Relaxed structures from a DFT study of NCCN adsorbed on Ir(211)

They can include metastable forms and reference structures, such as a clean host or a free molecule. Learned potentials proposed many of the starting structures, and made any amorphous part.

A slab (C2Ir72N2), relaxed in rev-vdW-DF2 with the first 36 atoms held:
76
Lattice="10.5678 0 0 -2.1136 10.3543 0 0 0 25" pbc="T T F"
Ir 9.511 0.863 6
Ir 7.397 2.589 6
Ir 5.284 4.314 6
Ir 3.17 6.04 6
Ir 1.057 7.766 6
Ir -1.057 9.492 6
Ir 3.523 0 6.788
Ir 1.409 1.726 6.788
Ir -0.705 3.451 6.788
Ir 7.75 5.177 6.788
Ir 5.636 6.903 6.788
Ir 3.523 8.629 6.788
Ir 5.988 0.863 7.575
Ir 3.875 2.589 7.575
Ir 1.761 4.314 7.575
Ir -0.352 6.04 7.575
Ir 8.102 7.766 7.575
Ir 5.988 9.492 7.575
Ir 0 0 8.363
Ir 8.454 1.726 8.363
Ir 6.341 3.451 8.363
Ir 4.227 5.177 8.363
Ir 2.114 6.903 8.363
Ir 0 8.629 8.363
Ir 2.466 0.863 9.151
Ir 0.352 2.589 9.151
Ir 8.806 4.314 9.151
Ir 6.693 6.04 9.151
Ir 4.579 7.766 9.151
Ir 2.466 9.492 9.151
Ir 7.045 0 9.938
Ir 4.932 1.726 9.938
Ir 2.818 3.451 9.938
Ir 0.705 5.177 9.938
Ir -1.409 6.903 9.938
Ir 7.045 8.629 9.938
Ir 9.493 0.845 10.719
Ir 7.381 2.567 10.722
Ir 5.275 4.299 10.712
Ir 3.157 6.028 10.712
Ir 1.039 7.745 10.722
Ir -1.071 9.47 10.719
Ir 1.394 1.707 11.462
Ir 9.844 3.429 11.454
Ir 7.736 5.15 11.463
Ir 5.62 6.883 11.454
Ir 3.499 8.61 11.463
Ir 1.391 10.331 11.454
Ir 3.903 2.589 12.245
Ir 1.756 4.341 12.245
Ir 5.976 0.887 12.285
Ir -0.326 6.032 12.286
Ir 8.116 7.768 12.258
Ir 5.989 9.506 12.258
Ir 0.01 0.012 13.145
Ir 6.343 3.455 13.144
Ir 4.232 5.183 13.113
Ir 2.117 6.906 13.143
Ir 8.445 1.728 13.151
Ir 0.004 8.62 13.151
Ir 2.463 0.807 13.767
Ir 0.298 2.574 13.767
Ir 8.803 4.305 13.786
Ir 6.68 6.035 13.774
Ir 4.577 7.752 13.774
Ir 2.457 9.486 13.786
Ir 2.742 3.358 14.453
Ir 9.083 6.845 14.505
Ir 6.989 8.56 14.5
Ir 4.891 10.268 14.505
Ir 4.897 1.681 14.638
Ir 0.668 5.134 14.638
C 3.569 3.296 16.383
C 2.516 4.154 16.386
N 4.548 2.512 16.451
N 1.553 4.957 16.451

A slab (C2Ir72N2), relaxed in rev-vdW-DF2 with the first 36 atoms held:
76
Lattice="10.5678 0 0 -2.1136 10.3543 0 0 0 25" pbc="T T F"
Ir 9.511 0.863 6
Ir 7.397 2.589 6
Ir 5.284 4.314 6
Ir 3.17 6.04 6
Ir 1.057 7.766 6
Ir -1.057 9.492 6
Ir 3.523 0 6.788
Ir 1.409 1.726 6.788
Ir -0.705 3.451 6.788
Ir 7.75 5.177 6.788
Ir 5.636 6.903 6.788
Ir 3.523 8.629 6.788
Ir 5.988 0.863 7.575
Ir 3.875 2.589 7.575
Ir 1.761 4.314 7.575
Ir -0.352 6.04 7.575
Ir 8.102 7.766 7.575
Ir 5.988 9.492 7.575
Ir 0 0 8.363
Ir 8.454 1.726 8.363
Ir 6.341 3.451 8.363
Ir 4.227 5.177 8.363
Ir 2.114 6.903 8.363
Ir 0 8.629 8.363
Ir 2.466 0.863 9.151
Ir 0.352 2.589 9.151
Ir 8.806 4.314 9.151
Ir 6.693 6.04 9.151
Ir 4.579 7.766 9.151
Ir 2.466 9.492 9.151
Ir 7.045 0 9.938
Ir 4.932 1.726 9.938
Ir 2.818 3.451 9.938
Ir 0.705 5.177 9.938
Ir -1.409 6.903 9.938
Ir 7.045 8.629 9.938
Ir 9.49 0.848 10.715
Ir 7.386 2.575 10.712
Ir 5.274 4.291 10.714
Ir 3.156 6.019 10.71
Ir 1.045 7.752 10.698
Ir -1.074 9.474 10.71
Ir 1.383 1.707 11.452
Ir 9.842 3.426 11.46
Ir 7.729 5.151 11.46
Ir 5.623 6.874 11.452
Ir 3.501 8.6 11.46
Ir 1.386 10.328 11.46
Ir -0.361 6.03 12.232
Ir 5.969 0.839 12.277
Ir 3.881 2.592 12.258
Ir 1.759 4.325 12.257
Ir 8.113 7.766 12.257
Ir 5.991 9.498 12.258
Ir 8.454 1.725 13.144
Ir 6.34 3.451 13.144
Ir 4.225 5.176 13.123
Ir 8.453 10.352 13.123
Ir 2.16 6.866 13.154
Ir -0.045 8.667 13.154
Ir 2.436 0.909 13.79
Ir 0.335 2.561 13.78
Ir 8.789 4.293 13.78
Ir 6.669 6.017 13.78
Ir 4.631 7.745 13.79
Ir 2.476 9.504 13.892
Ir 4.861 1.681 14.507
Ir 2.752 3.403 14.503
Ir 0.658 5.138 14.548
Ir 9.129 6.849 14.547
Ir 7.011 8.554 14.503
Ir 4.902 10.276 14.507
N 1.222 7.969 14.578
C 0.483 7.062 15.416
C 0.616 7.226 16.822
N 0.701 7.332 17.981

A slab (C2Ir72N2), relaxed in rev-vdW-DF2 with the first 36 atoms held:
76
Lattice="10.5678 0 0 -2.1136 10.3543 0 0 0 25" pbc="T T F"
Ir 9.511 0.863 6
Ir 7.397 2.589 6
Ir 5.284 4.314 6
Ir 3.17 6.04 6
Ir 1.057 7.766 6
Ir -1.057 9.492 6
Ir 3.523 0 6.788
Ir 1.409 1.726 6.788
Ir -0.705 3.451 6.788
Ir 7.75 5.177 6.788
Ir 5.636 6.903 6.788
Ir 3.523 8.629 6.788
Ir 5.988 0.863 7.575
Ir 3.875 2.589 7.575
Ir 1.761 4.314 7.575
Ir -0.352 6.04 7.575
Ir 8.102 7.766 7.575
Ir 5.988 9.492 7.575
Ir 0 0 8.363
Ir 8.454 1.726 8.363
Ir 6.341 3.451 8.363
Ir 4.227 5.177 8.363
Ir 2.114 6.903 8.363
Ir 0 8.629 8.363
Ir 2.466 0.863 9.151
Ir 0.352 2.589 9.151
Ir 8.806 4.314 9.151
Ir 6.693 6.04 9.151
Ir 4.579 7.766 9.151
Ir 2.466 9.492 9.151
Ir 7.045 0 9.938
Ir 4.932 1.726 9.938
Ir 2.818 3.451 9.938
Ir 0.705 5.177 9.938
Ir -1.409 6.903 9.938
Ir 7.045 8.629 9.938
Ir 9.498 0.845 10.719
Ir 7.377 2.572 10.712
Ir 5.267 4.295 10.716
Ir 3.155 6.022 10.719
Ir 1.04 7.746 10.718
Ir -1.075 9.467 10.718
Ir 1.388 1.701 11.457
Ir 9.839 3.425 11.456
Ir 7.729 5.159 11.451
Ir 5.615 6.884 11.461
Ir 3.505 8.605 11.461
Ir 1.388 10.33 11.45
Ir 6.002 0.865 12.273
Ir 3.882 2.591 12.258
Ir 1.764 4.326 12.258
Ir -0.35 6.055 12.258
Ir 8.072 7.789 12.29
Ir 5.998 9.503 12.262
Ir 0 0.008 13.132
Ir 8.451 1.728 13.12
Ir 6.344 3.457 13.139
Ir 2.118 6.909 13.15
Ir 0.005 8.634 13.14
Ir 4.228 5.178 13.152
Ir 2.449 0.854 13.774
Ir 0.348 2.586 13.777
Ir 8.799 4.303 13.773
Ir 6.673 6.006 13.766
Ir 4.558 7.736 13.781
Ir 2.438 9.483 13.771
Ir 4.847 1.667 14.501
Ir 2.767 3.38 14.501
Ir 0.642 5.113 14.502
Ir 9.102 6.814 14.495
Ir 6.926 -0.001 14.56
Ir 7.133 8.532 14.621
N 6.445 9.514 16.088
C 7.714 0.066 16.401
C 7.485 0.795 17.574
N 7.231 1.452 18.504

A slab (C2Ir72N2), relaxed in rev-vdW-DF2 with the first 36 atoms held:
76
Lattice="10.5678 0 0 -2.1136 10.3543 0 0 0 25" pbc="T T F"
Ir 9.511 0.863 6
Ir 7.397 2.589 6
Ir 5.284 4.314 6
Ir 3.17 6.04 6
Ir 1.057 7.766 6
Ir -1.057 9.492 6
Ir 3.523 0 6.788
Ir 1.409 1.726 6.788
Ir -0.705 3.451 6.788
Ir 7.75 5.177 6.788
Ir 5.636 6.903 6.788
Ir 3.523 8.629 6.788
Ir 5.988 0.863 7.575
Ir 3.875 2.589 7.575
Ir 1.761 4.314 7.575
Ir -0.352 6.04 7.575
Ir 8.102 7.766 7.575
Ir 5.988 9.492 7.575
Ir 0 0 8.363
Ir 8.454 1.726 8.363
Ir 6.341 3.451 8.363
Ir 4.227 5.177 8.363
Ir 2.114 6.903 8.363
Ir 0 8.629 8.363
Ir 2.466 0.863 9.151
Ir 0.352 2.589 9.151
Ir 8.806 4.314 9.151
Ir 6.693 6.04 9.151
Ir 4.579 7.766 9.151
Ir 2.466 9.492 9.151
Ir 7.045 0 9.938
Ir 4.932 1.726 9.938
Ir 2.818 3.451 9.938
Ir 0.705 5.177 9.938
Ir -1.409 6.903 9.938
Ir 7.045 8.629 9.938
Ir 9.498 0.84 10.716
Ir 7.387 2.566 10.705
Ir 5.266 4.297 10.709
Ir 3.159 6.013 10.726
Ir 1.044 7.751 10.71
Ir -1.073 9.468 10.715
Ir 7.725 5.154 11.447
Ir 1.388 1.699 11.459
Ir 9.847 3.422 11.45
Ir 5.597 6.858 11.475
Ir 3.501 8.602 11.451
Ir 1.388 10.338 11.46
Ir -0.347 6.055 12.245
Ir 5.968 0.888 12.276
Ir 3.873 2.593 12.253
Ir 1.771 4.311 12.269
Ir 8.104 7.776 12.255
Ir 5.997 9.495 12.256
Ir 0.009 0.007 13.147
Ir 8.436 1.719 13.121
Ir 6.381 3.467 13.075
Ir 2.122 6.89 13.119
Ir 0.021 8.623 13.157
Ir 4.267 5.187 13.329
Ir 2.436 0.814 13.765
Ir 0.313 2.566 13.77
Ir 8.802 4.306 13.769
Ir 6.741 6.05 13.781
Ir 4.564 7.799 13.786
Ir 2.45 9.488 13.771
Ir 0.616 5.11 14.493
Ir 9.128 6.84 14.498
Ir 6.997 8.582 14.502
Ir 4.871 10.296 14.497
Ir 5.01 1.701 14.569
Ir 2.627 3.403 14.579
C 4.267 4.546 15.304
N 4.49 3.234 15.597
C 4.265 5.527 16.339
N 4.274 6.381 17.134

A slab (C2Ir72N2), relaxed in rev-vdW-DF2 with the first 36 atoms held:
76
Lattice="10.5678 0 0 -2.1136 10.3543 0 0 0 25" pbc="T T F"
Ir 9.511 0.863 6
Ir 7.397 2.589 6
Ir 5.284 4.314 6
Ir 3.17 6.04 6
Ir 1.057 7.766 6
Ir -1.057 9.492 6
Ir 3.523 0 6.788
Ir 1.409 1.726 6.788
Ir -0.705 3.451 6.788
Ir 7.75 5.177 6.788
Ir 5.636 6.903 6.788
Ir 3.523 8.629 6.788
Ir 5.988 0.863 7.575
Ir 3.875 2.589 7.575
Ir 1.761 4.314 7.575
Ir -0.352 6.04 7.575
Ir 8.102 7.766 7.575
Ir 5.988 9.492 7.575
Ir 0 0 8.363
Ir 8.454 1.726 8.363
Ir 6.341 3.451 8.363
Ir 4.227 5.177 8.363
Ir 2.114 6.903 8.363
Ir 0 8.629 8.363
Ir 2.466 0.863 9.151
Ir 0.352 2.589 9.151
Ir 8.806 4.314 9.151
Ir 6.693 6.04 9.151
Ir 4.579 7.766 9.151
Ir 2.466 9.492 9.151
Ir 7.045 0 9.938
Ir 4.932 1.726 9.938
Ir 2.818 3.451 9.938
Ir 0.705 5.177 9.938
Ir -1.409 6.903 9.938
Ir 7.045 8.629 9.938
Ir 9.494 0.844 10.72
Ir 7.384 2.572 10.725
Ir 5.269 4.294 10.72
Ir 3.158 6.023 10.711
Ir 1.044 7.75 10.704
Ir -1.071 9.476 10.711
Ir 1.392 1.698 11.443
Ir 5.613 6.881 11.443
Ir 9.831 3.426 11.472
Ir 7.731 5.141 11.472
Ir 3.5 8.603 11.457
Ir 1.389 10.327 11.457
Ir 5.977 0.849 12.245
Ir 1.764 4.323 12.242
Ir -0.34 6.056 12.247
Ir 8.111 7.77 12.242
Ir 3.895 2.578 12.266
Ir 5.974 9.509 12.266
Ir 10.542 0.012 13.123
Ir 4.245 5.154 13.123
Ir 2.124 6.903 13.147
Ir -0.001 8.639 13.147
Ir 8.465 1.74 13.261
Ir 6.353 3.464 13.261
Ir 2.428 0.828 13.765
Ir 0.383 2.575 13.771
Ir 6.673 6.067 13.771
Ir 4.553 7.722 13.765
Ir 2.421 9.437 13.764
Ir 8.878 4.401 13.851
Ir 2.755 3.376 14.492
Ir 0.741 5.136 14.496
Ir 9.112 6.931 14.496
Ir 6.984 8.552 14.492
Ir 4.758 1.711 14.568
Ir 4.952 10.181 14.568
C 7.295 2.463 14.874
N 6.496 1.484 15.471
C 8.035 3.369 15.695
N 8.639 4.109 16.404
